Relaxed surfaces of AlNa5Mn2F12 (P21/c)

Miller indices refer to the conventional cell with roughly a = 5.3 Å, b = 7.9 Å, c = 11.4 Å, beta = 90.8°. A slab's termination, or an adsorbate's site, needn't be the most stable one. Unless it was free, the lattice is the bulk crystal's, which may come from another functional.

A (12-2) slab (8 Al, 96 F, 16 Mn and 40 Na atoms), relaxed in r2SCAN+U:
160
Lattice="13.2976 0 0 4.8227 13.0242 0 0 0 25.9043" pbc="T T F"
F 8.295 0.615 7.619
F 10.121 7.733 7.738
F 14.923 6.161 7.828
F 6.637 8.919 7.751
Na 6.213 1.517 7.935
F 5.299 3.592 7.909
F 14.248 10.407 7.939
F 10.45 12.43 7.896
F 10.461 2.162 7.987
F 3.708 9.776 8.096
F 8.095 3.057 8.339
Na 15.021 8.325 8.403
Na 12.477 11.572 8.418
Na 5.825 10.769 8.469
F 7.524 12.247 8.54
Na 3.579 4.947 8.608
F 1.846 3.472 8.735
Mn 13.675 4.94 8.743
Na 8.095 7.793 8.719
Na 2.621 1.425 8.756
F 11.84 6.263 8.78
Na 4.932 8.088 8.781
Mn 15.835 11.267 8.768
Al 9.056 1.572 8.878
Mn 6.769 4.504 8.947
F 10.908 9.763 8.919
Mn 9.219 11.235 8.88
Al 11.284 7.987 8.958
Na 10.369 4.376 9.05
Na 12.122 1.375 9.265
F 10.023 0.103 9.431
F 5.653 6.109 9.359
F 17.6 12.244 9.425
F 12.448 3.53 9.541
F 8.476 5.663 9.522
F 12.888 8.328 9.554
F 7.577 1.136 9.945
F 3.146 7.411 9.937
F 8.171 9.814 10.092
F 4.2 1.974 10.253
F 9.632 2.545 10.31
F 1.339 1.04 10.53
F 10.398 7.788 10.453
F 5.647 9.393 10.537
F 15.56 10.516 10.622
F 14.196 5.402 10.689
F 12.599 11.322 10.738
F 9.839 12.042 10.7
F 6.131 3.68 10.774
F 3.632 4.412 10.94
Na 1.435 3.191 11.131
F 10.814 5.183 11.394
F 7.463 7.75 11.426
Na 13.754 9.599 11.444
Na 3.294 0.171 11.524
Mn 2.6 6.255 11.537
Mn 9.137 6.332 11.481
Na 12.583 6.727 11.535
Mn 4.978 12.652 11.463
Mn 11.6 12.911 11.505
F 11.884 0.935 11.562
Al 4.65 3.031 11.621
Na 11.447 3.112 11.587
Al 7.095 9.559 11.562
Na 10.55 10.007 11.566
Na 14.95 12.473 11.634
Na 3.65 9.174 11.661
F 6.706 11.351 11.708
Na 5.961 5.996 11.806
Na 8.018 2.757 11.893
F 14.71 7.783 12.203
F 5.709 1.674 12.257
F 8.009 4.928 12.43
F 3.182 2.418 12.519
F 8.476 0.618 12.577
F 4.191 7.131 12.598
F 8.542 9.753 12.604
F 12.057 8.801 12.67
F 17.119 11.379 12.844
F 13.282 3.517 12.898
F 5.076 4.103 13.006
F 6.061 9.264 13.061
F 11.125 11.842 13.236
F 0.871 0.488 13.306
F 9.882 7.002 13.329
F 14.638 10.891 13.301
F 15.177 5.2 13.384
F 10.351 2.691 13.475
F 12.651 5.946 13.649
F 8.474 12.862 13.699
Na 10.341 4.862 14.013
Na 12.399 1.623 14.101
F 16.473 9.291 14.196
Na 6.232 11.469 14.245
Na 6.912 4.506 14.319
Al 13.71 4.587 14.284
F 6.473 6.684 14.342
Na 8.23 8.17 14.271
Na 12.632 10.637 14.343
Al 16.085 11.084 14.342
Na 5.777 0.892 14.372
Mn 9.222 1.287 14.425
Mn 2.463 1.362 14.367
Na 15.063 7.448 14.379
Mn 11.58 7.733 14.401
Mn 4.905 7.991 14.442
F 7.545 2.436 14.512
Na 9.426 11.045 14.463
F 15.719 12.893 14.479
Na 3.625 4.429 14.775
F 1.429 3.206 14.964
F 12.229 3.94 15.132
F 4.163 2.217 15.215
F 13.343 8.601 15.205
F 10.583 9.323 15.167
F 7.62 10.126 15.282
F 3.721 6.58 15.374
F 4.236 11.248 15.368
F 12.783 12.856 15.453
F 8.727 5.073 15.594
F 14.162 5.643 15.651
F 15.008 10.829 15.812
F 1.916 0.2 15.962
F 10.781 6.484 15.961
F 9.883 1.956 16.383
F 5.91 4.089 16.364
F 10.292 12.315 16.351
F 12.71 1.513 16.546
F 8.334 7.515 16.473
F 5.58 8.399 16.479
Na 6.235 6.244 16.64
Na 7.989 3.243 16.856
Al 11.896 12.657 16.948
Mn 11.59 3.116 16.958
Al 9.302 6.047 17.027
Mn 13.962 9.407 17.025
F 12.273 10.881 16.986
F 6.517 1.356 17.125
Na 2.44 6.196 17.15
Mn 7.346 9.377 17.136
Na 4.953 12.556 17.123
Mn 4.682 2.68 17.162
F 3.216 4.149 17.17
Na 15.084 12.849 17.188
Na 1.48 2.679 17.298
F 15.658 8.398 17.367
Na 4.059 9.876 17.438
Na 10.704 9.072 17.488
Na 8.159 12.318 17.502
F 10.264 4.562 17.566
F 6.175 10.867 17.809
F 7.897 5.456 17.917
F 13.058 4.03 17.996
Na 12.143 6.103 17.976
F 12.73 8.213 18.009
F 8.933 10.236 17.963
F 3.431 1.459 18.073
F 16.544 11.727 18.153
F 13.058 12.911 18.169
F 10.062 7.005 18.286

A (12-2) slab (8 Al, 96 F, 16 Mn and 40 Na atoms), relaxed in r2SCAN+U with the first 62 atoms held:
160
Lattice="13.2976 0 0 4.8227 13.0242 0 0 0 26.2313" pbc="T T F"
F 3.643 4.438 11.124
Na 1.363 3.289 11.412
Na 3.285 0.088 11.452
F 10.892 5.192 11.624
F 7.539 7.781 11.61
Na 10.57 9.897 11.587
Al 4.684 3.048 11.722
Na 11.333 3.048 11.722
Mn 9.243 6.382 11.691
Na 12.573 6.747 11.722
Al 7.095 9.56 11.722
Na 13.744 9.56 11.722
Na 14.915 12.372 11.723
Mn 11.624 12.875 11.655
F 11.773 0.903 11.821
Mn 2.566 6.245 11.79
F 6.652 11.339 11.835
Mn 4.947 12.737 11.754
Na 3.62 9.223 11.858
Na 8.004 2.806 12.033
Na 6.082 6.008 11.993
F 5.725 1.657 12.321
F 14.775 7.799 12.523
F 8.497 0.644 12.627
F 8.104 4.932 12.611
F 4.259 7.156 12.626
F 3.236 2.48 12.69
F 8.562 9.809 12.73
F 12 8.766 12.828
F 17.064 11.346 12.983
F 13.149 3.524 13.146
F 5.209 4.095 13.085
F 6.117 9.298 13.248
F 11.181 11.877 13.404
F 15.122 5.139 13.542
F 14.619 10.834 13.501
F 0.802 0.463 13.605
F 10.254 2.687 13.62
F 9.861 6.975 13.604
F 8.406 12.844 13.708
F 12.633 5.962 13.91
Na 12.276 1.611 14.238
Na 10.354 4.813 14.198
Mn 2.494 1.374 14.442
F 6.585 6.716 14.411
F 16.529 9.304 14.396
Na 6.264 11.421 14.373
Na 5.785 0.872 14.51
Mn 9.115 1.237 14.54
Na 7.026 4.572 14.509
Al 13.674 4.572 14.509
Mn 4.936 7.906 14.478
Na 8.266 8.271 14.508
Na 9.437 11.084 14.509
Al 16.086 11.084 14.509
F 7.466 2.427 14.607
Mn 11.557 7.769 14.576
Na 12.61 10.746 14.645
F 15.642 12.863 14.622
Na 3.697 4.33 14.82
Na 15.073 7.532 14.78
F 1.418 3.181 15.107
F 12.638 8.166 7.645
F 8.34 0.631 7.725
Na 6.249 1.533 8.022
F 5.343 3.633 8.034
F 10.096 7.504 7.964
F 6.648 8.866 8.011
F 14.34 10.65 7.983
F 10.43 12.459 7.982
F 10.497 2.202 8.158
F 3.776 9.801 8.334
F 8.116 3.073 8.425
Na 12.459 11.559 8.482
F 1.839 3.831 8.632
Na 14.634 8.578 8.632
Na 5.913 10.726 8.811
Na 2.506 1.561 8.911
Na 3.776 4.957 8.941
Na 4.879 8.041 8.947
Al 11.462 7.987 8.913
Mn 15.911 11.313 8.931
F 7.566 12.355 8.9
Al 9.057 1.587 9.002
F 11.95 6.082 9.019
Na 8.201 7.816 8.981
F 10.883 9.758 9.017
Mn 9.259 11.226 8.991
Mn 6.828 4.543 9.064
Mn 13.548 4.918 9.051
Na 10.308 4.423 9.183
Na 12.056 1.312 9.485
F 10.062 0.145 9.585
F 5.657 6.106 9.583
F 17.636 12.242 9.727
F 8.462 5.629 9.774
F 2.844 6.985 9.779
F 12.569 3.371 9.857
F 7.576 1.129 10.033
F 12.833 8.266 10.088
F 8.11 9.871 10.231
F 4.116 2.043 10.359
F 9.593 2.588 10.432
F 10.405 7.734 10.471
F 15.501 10.381 10.699
F 1.281 1.157 10.774
F 6.139 3.661 10.837
F 5.613 9.306 10.755
F 9.903 11.99 10.816
F 14.165 5.393 10.917
F 12.69 11.33 10.874
F 4.193 2.227 15.314
F 12.219 3.958 15.394
F 13.278 8.654 15.415
F 10.491 9.314 15.358
F 3.779 6.462 15.457
F 7.68 10.262 15.533
F 4.27 11.337 15.476
F 8.765 5.031 15.799
F 12.775 12.91 15.76
F 14.242 5.577 15.872
F 15.071 10.772 16
F 10.348 12.378 16.144
F 10.783 6.491 16.199
F 5.79 4.249 16.374
F 2.217 0.634 16.453
F 9.897 1.99 16.457
F 5.545 8.401 16.505
F 12.701 1.514 16.648
F 8.296 7.474 16.646
Na 6.302 6.307 16.747
Na 8.051 3.196 17.048
F 6.408 1.537 17.213
Mn 4.81 2.702 17.181
Mn 11.53 3.076 17.167
Al 9.302 6.032 17.229
Mn 13.922 9.417 17.241
F 12.298 10.886 17.214
Na 1.285 2.662 17.291
Na 2.555 6.059 17.32
F 15.615 8.289 17.332
Mn 7.269 9.331 17.301
Na 5.005 12.603 17.284
Al 11.719 12.657 17.318
Na 14.981 12.828 17.25
Na 3.971 9.919 17.421
F 3.221 3.789 17.6
Na 8.548 12.065 17.601
Na 10.722 9.085 17.749
F 10.243 4.546 17.806
F 6.107 10.842 17.897
F 7.861 5.417 18.074
F 13.016 3.986 18.198
Na 12.109 6.087 18.209
F 12.751 8.185 18.249
F 8.841 9.993 18.248
F 16.534 11.779 18.22
F 8.263 0.116 18.267
F 10.019 6.988 18.506
F 10.544 12.477 18.587

A (010) slab (4 Al, 48 F, 8 Mn and 20 Na atoms), relaxed in r2SCAN+U:
80
Lattice="5.3513 0 0 0.1728 11.427 0 0 0 30.9863" pbc="T T F"
F 3.461 3.146 7.581
Na 0.09 2.272 7.724
F 4.829 0.187 7.964
Na 2.842 5.191 8.007
F 1.988 6.998 8.77
F 1.116 3.968 8.855
F 1.124 9.886 9.237
F 1.434 1.066 9.303
Mn 2.732 2.745 9.474
Mn 2.75 8.7 9.621
Al 5.519 11.373 9.604
Na 0.286 5.895 9.713
F 3.792 4.53 10.014
F 4.379 1.49 10.108
F 4.028 10.377 10.055
F 4.35 7.571 10.165
F 0.713 11.199 11.323
Na 5.263 3.227 11.421
Na 2.994 6.066 11.45
F 2.106 2.701 11.503
F 2.061 8.175 11.541
Na 2.727 0.401 11.628
Na 5.318 8.997 11.703
F 0.732 5.47 11.876
F 4.513 7.218 13.034
F 3.682 10.213 12.97
F 4.399 1.931 13.062
F 3.967 4.736 13.083
Mn 2.707 2.962 13.502
Al 0.093 5.719 13.547
Mn 2.733 8.474 13.527
Na 5.471 11.416 13.518
F 1.703 1.245 14.02
F 0.996 4.207 14.05
F 1.583 6.674 13.993
F 1.036 9.487 14.01
F 4.811 5.959 15.209
Na 0.1 2.459 15.301
Na 2.723 11.06 15.267
F 3.32 3.162 15.508
F 3.407 8.875 15.478
Na 2.637 5.346 15.72
Na 0.186 8.173 15.686
F 4.724 0.245 15.778
F 1.082 9.92 16.937
F 1.496 0.96 16.993
F 0.95 3.774 16.976
F 1.79 6.958 16.966
Al 0.006 0.005 17.439
Mn 2.647 2.761 17.459
Na 5.385 5.702 17.469
Mn 2.793 8.675 17.484
F 4.486 7.645 17.924
F 4.053 10.45 17.903
F 4.426 1.505 17.952
F 3.596 4.499 18.017
F 0.818 11.183 19.111
Na 5.232 3.284 19.284
F 1.974 2.461 19.446
Na 2.814 6.115 19.358
Na 2.908 0.352 19.536
F 2.193 8.414 19.483
Na 5.35 8.94 19.566
F 0.627 5.486 19.663
F 4.264 1.858 20.822
F 3.942 4.663 20.931
F 4.465 7.203 20.879
F 3.878 10.244 20.972
Na 0.199 0.181 21.273
Mn 2.663 2.987 21.365
Al 5.433 5.659 21.383
Mn 2.818 8.459 21.512
F 1.038 4.172 21.749
F 1.521 6.78 21.684
F 1.202 9.682 22.131
F 1.901 1.285 22.216
F 4.915 5.9 23.023
Na 2.928 10.904 22.979
Na 0.176 7.985 23.262
F 3.548 8.859 23.405

A (102) slab (6 Al, 72 F, 12 Mn and 30 Na atoms), relaxed in r2SCAN+U with the first 40 atoms held:
120
Lattice="7.8919 0 0 0 15.775 0 0 0 25.4569" pbc="T T F"
F 6.213 4.918 11.286
F 5.624 12.806 11.286
F 0.396 6.444 11.464
F 3.385 6.805 11.468
F 3.55 14.331 11.464
F 0.561 14.692 11.468
F 1.974 1.439 11.638
F 1.972 9.327 11.638
Mn 3.921 0.691 11.847
Mn 0.025 8.578 11.847
Mn 7.866 0.836 11.938
Al 0 4.707 11.893
Na 3.946 4.707 11.893
Mn 3.971 8.724 11.938
Na 0 12.595 11.893
Al 3.946 12.595 11.893
F 5.92 0.088 12.147
F 5.918 7.975 12.147
F 4.507 2.61 12.317
F 7.496 2.971 12.321
F 7.331 10.497 12.317
F 4.342 10.859 12.321
F 1.678 4.496 12.499
F 2.267 12.384 12.499
Na 2.164 6.592 13.491
Na 1.782 14.48 13.491
F 7.388 5.163 13.6
F 4.449 13.051 13.6
Na 2.097 2.535 13.652
Na 1.849 10.422 13.652
F 3.448 0.251 13.777
F 0.497 8.139 13.777
F 4.443 5.474 13.884
F 7.394 13.362 13.884
Na 5.795 3.191 14.01
Na 6.043 11.078 14.01
F 0.503 0.562 14.062
F 3.442 8.45 14.062
Na 6.11 7.021 14.171
Na 5.728 14.908 14.171
F 5.412 0.495 7.187
F 6.425 8.383 7.187
F 3.689 2.259 7.692
F 0.478 2.674 7.67
F 1.963 5.037 7.716
F 0.256 10.147 7.692
F 3.468 10.561 7.67
F 1.983 12.924 7.716
Na 7.629 0.63 7.782
Na 4.209 8.517 7.782
Mn 3.898 4.4 8.026
Mn 0.048 12.287 8.026
Mn 0.009 4.544 8.086
Mn 3.937 12.432 8.086
Al 4.014 0.569 8.164
Al 7.824 8.457 8.164
F 5.921 4.118 8.266
F 5.917 12.006 8.266
F 2.298 0.344 8.413
F 1.648 8.232 8.413
F 4.198 6.385 8.499
F 7.636 6.655 8.49
F 7.64 14.272 8.499
F 4.202 14.542 8.49
Na 1.72 2.377 9.553
Na 2.226 10.264 9.553
Na 2.147 6.345 9.665
Na 1.799 14.232 9.665
F 4.555 0.946 9.788
F 7.283 8.833 9.788
F 3.487 3.873 9.925
F 0.459 11.761 9.925
F 7.389 1.227 9.973
F 4.449 9.115 9.973
Na 5.656 6.829 10.119
Na 6.182 14.717 10.119
F 0.491 4.234 10.189
F 3.455 12.121 10.189
Na 5.777 2.882 10.264
Na 6.061 10.769 10.264
F 6.165 1.215 15.141
F 5.672 9.103 15.141
F 0.401 2.756 15.276
F 3.545 10.644 15.276
F 3.438 3.074 15.368
F 1.99 5.631 15.449
F 0.508 10.962 15.368
F 1.956 13.518 15.449
Na 3.831 0.976 15.77
Al 7.864 1.059 15.772
Mn 0.084 4.826 15.778
Mn 3.989 5.041 15.811
Na 0.115 8.863 15.77
Al 3.973 8.947 15.772
Mn 3.862 12.714 15.778
Mn 7.849 12.928 15.811
F 5.99 4.288 15.979
F 5.848 12.175 15.979
F 4.376 7.21 16.215
F 7.462 15.097 16.215
F 7.44 6.783 16.302
F 4.398 14.67 16.302
F 1.626 0.816 16.444
F 2.319 8.704 16.444
F 7.258 1.587 17.389
Na 1.741 6.642 17.412
F 4.58 9.475 17.389
Na 2.205 14.53 17.412
Na 2.346 2.904 17.504
Na 1.6 10.791 17.504
F 0.78 4.555 17.687
Na 6.065 7.798 17.654
F 3.166 12.442 17.687
Na 5.773 15.686 17.654
Na 5.594 3.126 17.797
F 3.838 4.661 17.814
Na 6.243 11.014 17.797
F 0.108 12.548 17.814
F 4.193 1.444 17.935
F 7.645 9.332 17.935

A (10-2) slab (6 Al, 72 F, 12 Mn and 30 Na atoms), relaxed in r2SCAN+U with the first 40 atoms held:
120
Lattice="7.8919 0 0 0 15.5388 0 0 0 25.6645" pbc="T T F"
F 1.972 3.675 11.345
F 1.974 11.445 11.345
F 4.443 2.038 11.402
F 7.394 9.807 11.402
F 7.388 1.733 11.693
F 4.449 9.503 11.693
F 5.624 7.178 11.786
F 6.213 14.948 11.786
Al 0 0 12.036
Na 3.946 0 12.036
Mn 3.971 3.935 11.967
Na 0 7.769 12.036
Al 3.946 7.769 12.036
Mn 7.866 11.704 11.967
Mn 0.025 3.835 12.106
Mn 3.921 11.604 12.106
F 1.678 0.591 12.286
F 2.267 8.36 12.286
F 3.442 6.036 12.379
F 0.503 13.806 12.379
F 5.918 4.094 12.727
F 0.497 5.731 12.671
F 5.92 11.864 12.727
F 3.448 13.501 12.671
Na 5.795 2.013 13.688
Na 6.043 9.783 13.688
F 7.496 0.314 13.797
Na 6.11 6.051 13.812
F 4.342 8.083 13.797
Na 5.728 13.82 13.812
F 3.385 3.34 13.851
F 0.561 11.11 13.851
F 4.507 0.286 14.157
F 0.396 3.313 14.211
Na 2.164 5.345 14.195
F 7.331 8.055 14.157
F 3.55 11.082 14.211
Na 1.782 13.114 14.195
Na 2.097 1.613 14.319
Na 1.849 9.382 14.319
F 1.925 0.218 7.363
F 2.02 7.987 7.363
F 7.464 6.169 7.661
F 4.374 13.938 7.661
F 5.593 3.716 7.755
F 4.334 5.892 7.809
F 6.245 11.486 7.755
F 7.504 13.661 7.809
Mn 3.864 0.274 7.976
Na 0.072 4.098 7.963
Mn 0.082 8.044 7.976
Na 3.874 11.867 7.963
Mn 0.087 0.148 8.187
Mn 3.859 7.917 8.187
Al 4.034 4.203 8.329
F 2.329 4.543 8.344
Al 7.804 11.972 8.329
F 1.617 12.312 8.344
F 5.93 0.494 8.497
F 3.637 2.439 8.47
F 5.908 8.263 8.497
F 0.309 10.209 8.47
F 0.32 2.059 8.774
F 3.626 9.829 8.774
Na 6.212 6.217 9.65
Na 5.626 13.986 9.65
Na 6.14 2.363 9.808
Na 5.698 10.133 9.808
F 0.556 7.553 9.912
F 3.39 15.322 9.912
F 4.475 4.546 9.985
F 7.363 12.315 9.985
Na 2.126 1.744 10.211
F 7.43 4.439 10.184
Na 1.82 9.514 10.211
F 4.408 12.208 10.184
Na 1.717 5.719 10.332
F 3.539 7.45 10.267
Na 2.229 13.489 10.332
F 0.407 15.22 10.267
F 4.479 5.719 15.393
F 2.037 7.324 15.359
F 7.358 13.488 15.393
F 1.909 15.093 15.359
F 6.186 3.009 15.643
F 7.35 5.341 15.619
F 5.652 10.779 15.643
F 4.488 13.11 15.619
Na 3.925 3.684 15.93
Mn 4.07 7.628 15.941
Na 0.021 11.453 15.93
Mn 7.768 15.398 15.941
Al 7.861 3.615 15.978
Al 3.977 11.385 15.978
Mn 0.032 7.434 16.06
Mn 3.914 15.204 16.06
F 1.655 4.212 16.217
F 2.291 11.981 16.217
F 0.533 1.886 16.3
F 3.413 9.655 16.3
F 3.515 1.645 16.596
F 0.431 9.414 16.596
F 5.859 0.059 16.79
F 5.979 7.828 16.79
Na 5.82 5.61 17.611
Na 6.018 13.379 17.611
Na 5.52 2.225 17.666
F 7.389 3.795 17.688
Na 6.318 9.994 17.666
F 4.448 11.565 17.688
Na 1.933 0.937 17.926
F 3.596 7.193 17.912
Na 2.013 8.707 17.926
F 0.35 14.962 17.912
Na 2.35 5.379 18.001
F 0.651 6.88 17.951
Na 1.596 13.148 18.001
F 3.295 14.649 17.951
F 4.277 4.1 18.076
F 7.561 11.869 18.076
